Relaxed point defects in Ag3SnF7 (Cm)

Each is one defect in a periodic cell, named by the atoms that it adds and removes. Nearby atoms may have rearranged, and its site needn't be the most stable one. Unless it was free, the lattice is the bulk crystal's, which may come from another functional.

One F vacancy (Ag15F34Sn5, charge +1), loosely relaxed in r2SCAN:
54
Lattice="7.1486 3.9399 -4.9678 -3.1795 7.8799 4.9986 1.5793 0 10.0588" pbc="T T T"
Ag 5.696 5.254 -2.919
F 4.029 5.917 -1.227
Sn 4.223 7.888 -0.586
Ag 3.979 3.92 0.108
F 2.418 7.952 0.243
F 6.421 3.967 0.534
F 0.521 2.235 0.748
F 4.795 9.173 0.938
F 4.791 6.682 0.972
F 0.938 4.646 1.156
Ag 2.772 10.161 1.906
Ag 2.532 2.03 1.966
Ag 2.701 6.012 1.983
Ag 6.683 6.096 2.121
F 0.066 7.833 2.549
F 3.699 3.912 2.658
F 0.43 1.322 3.295
F 4.483 10.345 3.443
F 6.659 3.924 3.548
F 2.906 8.025 3.647
F 0.918 9.874 3.554
F -1.074 3.876 3.665
F 4.746 5.861 3.668
F 1.017 6.013 3.832
Sn 4.85 3.949 4.39
Sn 1.07 8 4.4
Ag 0.769 4.059 5.166
Ag 4.681 7.712 5.193
F -0.754 7.953 5.213
F 3.144 3.94 5.41
F 1.66 1.524 5.721
F 5.623 2.764 5.903
F 5.453 5.247 5.917
F 1.518 9.392 5.87
F 1.695 6.912 6.042
Ag -0.435 6.074 6.954
Ag 3.612 1.962 7.105
Ag 3.455 9.692 7.139
Ag 3.456 5.878 7.274
F 4.854 7.861 7.61
F 0.773 4.192 7.678
F 1.51 2.033 8.47
F 3.552 3.809 8.72
F -0.39 7.856 8.662
F 5.72 9.824 8.726
F 1.544 9.881 8.75
F 1.806 5.855 9.127
Sn 1.724 3.826 9.514
Sn -2.128 7.871 9.635
Ag 1.586 0.017 9.875
Ag 1.573 7.969 10.158
F -0.068 3.93 10.348
F -1.499 6.525 10.932
Ag 0.532 5.785 12.102

One F vacancy (Ag15F34Sn5, charge -1), loosely relaxed in r2SCAN:
54
Lattice="7.1486 3.9399 -4.9678 -3.1795 7.8799 4.9986 1.5793 0 10.0588" pbc="T T T"
Ag 5.873 5.835 -2.889
F 7.293 3.892 -2.545
F 3.831 5.97 -1.353
Sn 4.161 7.854 -0.47
Ag 3.823 3.951 0.11
F 6.298 4.081 0.156
F 2.35 7.891 0.296
F 0.645 2.651 0.757
F 0.712 5.124 0.92
F 4.641 6.361 0.887
F 4.818 8.785 1.231
Ag 2.665 1.713 1.754
Ag 6.611 6.039 2.085
Ag 2.595 5.762 2.157
Ag 2.692 9.823 2.226
F 0.109 7.881 2.433
F 3.802 3.651 2.643
F 6.667 3.993 3.435
F 0.952 1.955 3.527
F -1.167 3.788 3.728
F 4.537 5.748 3.662
F 0.691 5.826 3.702
F 2.599 7.831 3.655
F 0.771 9.869 3.815
F 4.748 9.922 3.903
Sn 4.953 3.865 4.425
Sn 0.78 7.815 4.545
Ag -1.979 8.072 4.828
Ag 4.611 7.798 5.033
Ag 0.836 3.936 5.144
F 3.217 3.827 5.391
F 1.535 1.447 5.834
F 5.638 5.285 5.782
F 1.78 6.443 5.879
F 5.626 2.812 6.049
F 1.728 9.026 6.019
Ag -0.605 6.357 6.657
Ag 3.585 9.873 6.997
Ag 3.536 1.916 7.141
Ag 3.629 6.066 7.099
F 0.461 4.2 7.636
F 5.044 8.108 7.65
F 1.471 2.122 8.568
F 3.457 3.937 8.59
F -0.363 7.842 8.623
F 1.724 5.968 8.737
F 1.837 9.781 8.834
F 5.783 9.891 9.151
Sn 1.619 4.025 9.371
Sn -2.196 7.959 9.386
Ag 1.498 7.848 10.176
F -0.132 4.042 10.318
F -1.555 6.871 11.024
Ag 0.28 5.873 12.202

One Ag vacancy (Ag14F35Sn5, charge -1), relaxed in r2SCAN:
54
Lattice="7.1486 3.9399 -4.9678 -3.1795 7.8799 4.9986 1.5793 0 10.0588" pbc="T T T"
Ag 7.079 4.046 -4.823
F 7.205 4.082 -2.433
F 3.504 6.03 -1.01
Sn 4.109 7.926 -0.552
Ag 3.896 3.92 0.017
F 6.318 3.96 0.253
F 2.336 8.072 0.345
F 0.955 2.665 0.755
F 0.828 5.143 0.928
F 4.832 6.672 0.933
F 4.75 9.141 0.995
Ag 2.778 1.973 2.015
Ag 2.77 5.884 2
Ag 2.706 10.026 2.088
Ag 6.668 5.953 2.153
F 4.098 3.931 2.523
F -0.028 7.81 2.571
F 2.785 7.88 3.548
F -1.24 3.906 3.611
F 6.735 3.899 3.636
F 0.895 5.896 3.721
F 0.804 9.777 3.719
F 4.69 9.911 3.723
F 1.104 1.977 3.752
F 4.746 5.875 3.781
Sn 0.993 7.84 4.403
Sn 4.929 3.909 4.463
Ag 0.675 3.9 5.068
Ag 4.725 7.88 5.094
F 3.107 3.895 5.235
F -0.78 7.82 5.293
F 1.642 6.632 5.937
F 1.645 9.102 5.908
F 1.507 1.181 6.013
F 5.477 2.61 5.987
F 5.568 5.091 5.97
Ag 3.442 1.868 7.049
Ag -0.45 5.87 7.039
Ag 3.599 5.94 7.047
Ag 3.54 9.867 7.062
F 0.906 3.995 7.5
F 4.912 7.953 7.557
F 3.554 3.833 8.502
F -0.373 7.781 8.601
F 1.442 2.006 8.74
F 1.606 9.846 8.741
F 1.744 5.891 8.751
F 5.595 9.89 8.845
Sn 1.789 3.934 9.421
Sn -2.21 7.91 9.376
Ag 1.525 7.84 10.128
F -0.025 4.073 10.18
F -1.574 6.617 10.871
Ag 0.31 5.816 12.077

One interstitial F atom (Ag15F36Sn5, charge -1), loosely relaxed in r2SCAN:
56
Lattice="7.1486 3.9399 -4.9678 -3.1795 7.8799 4.9986 1.5793 0 10.0588" pbc="T T T"
Ag 5.928 5.802 -2.882
F 7.466 3.942 -2.569
F 4.096 5.919 -1.292
Sn 4.075 7.858 -0.548
Ag 3.872 3.928 0.066
F 6.284 4.201 0.272
F 2.307 7.867 0.349
F 0.726 2.626 0.804
F 0.759 5.186 0.895
F 4.755 9.142 0.943
F 4.632 6.641 1.005
Ag 2.628 2.043 2.033
Ag 6.667 6.073 2.027
Ag 2.734 9.994 2.012
Ag 2.654 5.728 2.103
F 4.22 3.841 2.392
F -0.209 7.977 2.622
F 2.701 7.857 3.444
F 6.793 3.916 3.518
F 0.855 9.884 3.611
F 0.769 1.992 3.714
F -1.225 3.955 3.693
F 0.736 5.996 3.729
F 4.605 5.769 3.803
F 4.239 9.984 4.012
Sn 4.991 3.815 4.332
Sn 0.949 7.956 4.369
F 3.136 3.696 4.973
Ag 4.811 7.83 5.005
Ag 0.705 3.971 5.118
Ag 8.691 3.986 5.058
F -0.803 7.899 5.31
F 1.586 1.265 5.93
F 5.534 2.548 5.88
F 5.625 5.003 5.898
F 1.701 6.765 5.869
F 1.533 9.241 5.857
Ag 3.563 9.772 6.9
Ag 3.547 5.725 7.038
Ag -0.356 5.887 6.966
Ag 3.442 2.184 7.143
F 1.757 4.078 7.183
F 4.562 7.778 7.717
F -0.412 4.021 8.463
F -0.458 7.884 8.57
F 1.733 9.756 8.628
F 1.307 2.088 8.703
F 1.306 5.917 8.841
F 5.489 9.775 8.774
F 3.485 3.978 8.906
Sn 1.516 3.984 9.441
Sn -2.249 7.929 9.418
Ag 1.462 7.913 10.169
F 0.026 3.912 10.852
F -1.511 6.67 10.871
Ag 0.339 5.927 12.169

One interstitial Ag atom (Ag16F35Sn5, charge +1), loosely relaxed in r2SCAN:
56
Lattice="7.1486 3.9399 -4.9678 -3.1795 7.8799 4.9986 1.5793 0 10.0588" pbc="T T T"
Ag 5.874 5.743 -2.857
F 7.455 3.921 -2.538
F 4.008 5.927 -1.247
Sn 4.132 7.869 -0.55
Ag 3.979 3.916 0.118
F 6.395 4.076 0.253
F 2.445 7.881 0.493
F 4.971 9.125 0.896
F 0.629 2.667 0.96
F 0.585 5.148 1.001
F 4.846 6.62 0.96
Ag 7.01 5.784 1.95
Ag 2.588 5.821 2.044
Ag 2.77 10.023 1.971
Ag 2.623 2.023 2.072
F 4.018 3.994 2.532
F 0.087 7.864 2.49
Ag 5.478 7.896 2.896
F 2.783 7.959 3.417
F -1.268 3.933 3.469
F 6.676 4.013 3.555
F 0.845 9.902 3.568
F 0.822 1.912 3.775
F 4.584 9.843 3.842
F 4.561 5.913 3.889
F 0.809 6.001 3.879
Sn 1.023 8.001 4.342
Sn 4.888 3.938 4.428
Ag 0.717 3.928 4.968
Ag 8.707 3.948 5.088
F 3.122 3.904 5.317
F -0.737 7.89 5.257
Ag 4.4 7.793 5.45
F 1.906 1.103 5.838
F 1.995 6.959 5.844
F 1.469 9.358 5.847
F 5.602 2.655 5.864
F 5.598 5.127 5.959
F 5.437 10.501 6.007
Ag -0.053 6.049 6.864
Ag 3.591 2.042 7.149
Ag 3.387 9.878 7.092
Ag 3.583 5.691 7.206
F 1.031 3.941 7.438
F 4.466 7.861 7.846
F -0.356 7.74 8.533
F 1.55 1.991 8.748
F 1.505 9.887 8.71
F 3.561 3.888 8.836
F 1.614 5.859 8.774
F 5.526 9.81 8.833
Sn -2.141 7.821 9.389
Sn 1.69 3.921 9.488
F -0.226 3.924 10.001
Ag 1.587 7.927 10.09
Ag 0.22 6.046 12.13

Sn in place of one Ag atom (Ag14F35Sn6, charge +1), loosely relaxed in r2SCAN:
55
Lattice="7.1486 3.9399 -4.9678 -3.1795 7.8799 4.9986 1.5793 0 10.0588" pbc="T T T"
Sn 6.08 5.753 -2.992
F 6.536 3.783 -1.989
F 4.588 5.8 -1.441
Sn 4.25 7.83 -0.632
Ag 3.969 3.939 0.094
Ag 3.92 11.733 0.061
F 6.316 3.937 0.662
F 4.947 9.055 0.843
F 4.711 6.561 0.88
F 0.969 3.07 1.088
Ag 2.863 1.94 1.946
Ag 2.715 9.685 1.907
Ag 2.664 5.841 2.038
Ag 6.659 6.019 2.168
F 0.178 7.978 2.421
F 3.939 3.961 2.623
F -1.16 3.93 3.33
F 2.769 7.839 3.542
F 0.687 5.947 3.634
F 0.454 1.881 3.661
F 6.753 3.96 3.663
F 4.822 5.886 3.805
F 0.737 9.833 3.837
F 4.824 9.896 3.82
Sn 0.952 7.865 4.364
Sn 4.923 3.923 4.45
Ag 0.74 3.987 5.046
Ag 4.7 7.89 5.094
F -0.843 7.889 5.229
F 3.139 3.917 5.311
F 1.541 1.396 5.841
F 1.485 6.507 5.832
F 5.542 2.662 5.949
F 1.735 8.958 5.924
F 5.524 5.141 6.037
Ag 3.396 5.958 6.917
Ag 3.49 2.006 7.125
Ag -0.454 5.847 7.132
Ag 3.559 9.711 7.178
F 1.014 3.835 7.537
F 4.86 7.655 7.635
F -0.639 8.006 8.532
F 3.648 4.196 8.639
F 1.415 5.939 8.66
F 1.625 9.865 8.706
F 5.552 9.758 8.75
F 1.864 2.055 8.981
Sn 1.839 4.066 9.442
Sn -2.345 7.867 9.547
Ag 1.501 7.912 10.028
F 4.017 7.85 10.24
F 0.032 3.909 10.283
F 2.347 5.485 10.834
F -1.595 6.723 11.05
Ag 0.348 6.07 12.067
